Relaxed point defects in Ta5GaSi3 (Pnma)

Each is one defect in a periodic cell, named by the atoms that it adds and removes. Nearby atoms may have rearranged, and its site needn't be the most stable one. Unless it was free, the lattice is the bulk crystal's, which may come from another functional.

One Ta vacancy (Ga8Si24Ta39), relaxed in r2SCAN:
71
Lattice="-6.5778 0 6.7118 13.1556 0 0 0 12.8542 0" pbc="T T T"
Ta 4.383 9.643 0.087
Ta 10.978 9.653 0.094
Si 4.424 6.917 0.221
Si 11.022 6.898 0.218
Si 4.428 12.365 0.229
Si 10.98 12.374 0.266
Si 6.867 9.643 0.673
Si 0.284 9.666 0.701
Ga 4.633 3.232 0.98
Ga 11.106 3.212 1.028
Ta -0.112 1.123 1.12
Ta 6.541 1.084 1.139
Ta -0.057 5.303 1.13
Ta 6.498 5.321 1.112
Ta 8.791 11.312 1.15
Ta 2.222 8.012 1.18
Ta 8.819 8.01 1.164
Ta 2.201 11.305 1.245
Ta 3.302 1.15 2.155
Ta 9.782 1.066 2.225
Ta 3.2 5.289 2.227
Ta 9.786 5.337 2.226
Ta -1.053 8.016 2.182
Ta 5.529 8.008 2.174
Ta -1.01 11.322 2.23
Ta 5.533 11.261 2.182
Ga 7.84 3.208 2.315
Ga 1.262 3.092 2.402
Si 3.577 9.639 2.68
Si 10.16 9.675 2.653
Si 1.147 6.893 3.144
Si 7.723 6.917 3.127
Si 7.717 12.363 3.147
Ta 7.694 9.64 3.274
Ta 1.105 9.669 3.285
Si 1.23 12.583 3.292
Ta -1.132 3.236 3.412
Ta 5.448 3.212 3.434
Si 5.436 0.483 3.583
Si -1.023 0.585 3.637
Si -1.148 5.934 3.574
Si 5.432 5.927 3.56
Si -3.583 3.222 4.03
Si 2.924 3.076 4.078
Ga -1.28 9.641 4.391
Ga 5.315 9.629 4.398
Ta 7.629 1.59 4.536
Ta 1.022 4.782 4.534
Ta 7.631 4.845 4.53
Ta -3.222 7.547 4.493
Ta 3.367 7.502 4.48
Ta 3.402 11.714 4.528
Ta -3.19 11.779 4.462
Ta -2.303 1.574 5.525
Ta -2.222 4.837 5.544
Ta 4.323 4.827 5.507
Ta 4.357 1.565 5.561
Ta 0.076 7.509 5.575
Ta 6.667 7.523 5.582
Ta 0.051 11.721 5.575
Ta 6.627 11.764 5.612
Ga 2.026 9.632 5.68
Ga -4.568 9.679 5.696
Si -0.233 3.017 5.891
Si 6.282 3.221 6.034
Si 2.018 0.556 6.253
Si -4.465 0.489 6.511
Si -4.422 5.935 6.492
Si 2.139 5.915 6.48
Ta 2.172 3.192 6.626
Ta -4.401 3.227 6.668

One Ga vacancy (Ga7Si24Ta40), relaxed in r2SCAN:
71
Lattice="-6.5778 0 6.7118 13.1556 0 0 0 12.8542 0" pbc="T T T"
Ta 2.116 3.214 0.108
Ta 4.398 9.641 0.077
Ta 10.971 9.641 0.081
Si 4.442 6.922 0.211
Si 11.019 6.883 0.215
Si 4.442 12.36 0.211
Si 11.019 12.398 0.215
Si 0.285 9.641 0.68
Si 6.868 9.641 0.68
Ga 4.543 3.214 1.049
Ga 11.127 3.214 1.036
Ta -0.073 1.134 1.146
Ta 6.498 1.107 1.145
Ta -0.073 5.293 1.146
Ta 6.498 5.32 1.145
Ta 2.241 8.016 1.17
Ta 8.816 8 1.17
Ta 2.241 11.265 1.17
Ta 8.816 11.281 1.17
Ta 3.239 1.051 2.228
Ta 9.777 1.092 2.228
Ta 9.777 5.335 2.228
Ta 3.239 5.376 2.228
Ta -1.057 8 2.182
Ta 5.527 8.004 2.183
Ta -1.057 11.281 2.182
Ta 5.527 11.277 2.183
Ga 7.856 3.214 2.334
Si 3.585 9.641 2.677
Si 10.158 9.641 2.669
Si 1.154 6.9 3.116
Si 7.728 6.908 3.144
Si 1.154 12.382 3.116
Si 7.728 12.373 3.144
Ta 1.106 9.641 3.273
Ta 7.69 9.641 3.272
Ta -1.032 3.214 3.408
Ta 5.471 3.214 3.449
Si -1.145 0.51 3.576
Si 5.453 0.494 3.597
Si -1.145 5.917 3.576
Si 5.453 5.933 3.597
Si 2.883 3.214 3.813
Si -3.551 3.214 4.041
Ga -1.267 9.641 4.388
Ga 5.327 9.641 4.399
Ta 1.055 1.597 4.513
Ta 1.055 4.83 4.513
Ta -3.208 7.525 4.488
Ta 3.37 7.53 4.489
Ta -3.208 11.756 4.488
Ta 3.37 11.752 4.489
Ta 7.65 1.596 4.556
Ta 7.65 4.831 4.556
Ta -2.254 1.594 5.544
Ta 4.301 1.62 5.503
Ta -2.254 4.833 5.544
Ta 4.301 4.808 5.503
Ta 0.084 7.513 5.56
Ta 6.663 7.501 5.593
Ta 0.084 11.769 5.56
Ta 6.663 11.781 5.593
Ga -4.562 9.641 5.674
Ga 2.013 9.641 5.676
Si -0.294 3.214 6.027
Si 6.28 3.214 6.054
Si -4.436 0.52 6.536
Si 2.132 0.498 6.474
Si -4.436 5.907 6.536
Si 2.132 5.929 6.474
Ta 2.177 3.214 6.63

One Si vacancy (Ga8Si23Ta40), relaxed in r2SCAN:
71
Lattice="-6.5778 0 6.7118 13.1556 0 0 0 12.8542 0" pbc="T T T"
Ta 10.965 9.641 0.103
Ta 4.365 9.662 0.11
Si 4.434 6.927 0.215
Si 11.007 6.915 0.214
Si 4.379 12.346 0.249
Si 10.986 12.35 0.231
Si 6.853 9.639 0.684
Si 0.286 9.662 0.724
Ga 4.611 3.228 0.997
Ga 11.115 3.215 1.029
Ta -0.122 1.113 1.118
Ta 6.5 1.073 1.129
Ta -0.074 5.328 1.117
Ta 6.497 5.33 1.128
Ta 2.239 8.023 1.184
Ta 8.813 8.014 1.173
Ta 8.796 11.272 1.192
Ta 2.117 11.383 1.388
Ta 9.798 1.081 2.23
Ta 3.304 1.153 2.196
Ta 3.223 5.323 2.209
Ta 9.794 5.344 2.221
Ta -1.068 8.001 2.188
Ta 5.511 8.015 2.187
Ta -1.02 11.288 2.21
Ta 5.528 11.271 2.193
Ga 1.28 3.187 2.298
Ga 7.859 3.207 2.296
Si 3.551 9.666 2.696
Si 10.162 9.66 2.688
Si 1.142 6.89 3.123
Si 7.716 6.926 3.134
Si 7.71 12.362 3.153
Ta 1.081 9.57 3.293
Ta 7.68 9.639 3.306
Ta -1.097 3.193 3.417
Ta 5.486 3.213 3.422
Si -1.101 0.46 3.59
Si 5.451 0.486 3.591
Si -1.142 5.924 3.571
Si 5.434 5.937 3.574
Si -3.565 3.215 4.021
Si 3.01 3.192 4.023
Ta 1.132 1.427 4.365
Ga -1.273 9.663 4.416
Ga 5.282 9.655 4.403
Ta 7.646 1.588 4.54
Ta 1.058 4.808 4.514
Ta 7.641 4.847 4.52
Ta -3.226 7.537 4.495
Ta 3.35 7.525 4.485
Ta -3.233 11.769 4.494
Ta 3.325 11.786 4.475
Ta -2.27 1.558 5.531
Ta 4.352 1.577 5.539
Ta -2.209 4.838 5.533
Ta 4.337 4.837 5.528
Ta 0.08 7.51 5.567
Ta 6.658 7.546 5.585
Ta 0.046 11.765 5.623
Ta 6.627 11.761 5.608
Ga -4.576 9.703 5.736
Ga 2.008 9.672 5.678
Si -0.257 3.113 5.952
Si 6.293 3.215 6.031
Si -4.47 0.495 6.548
Si 2.126 0.459 6.451
Si -4.422 5.948 6.481
Si 2.136 5.926 6.481
Ta -4.376 3.233 6.62
Ta 2.178 3.16 6.588
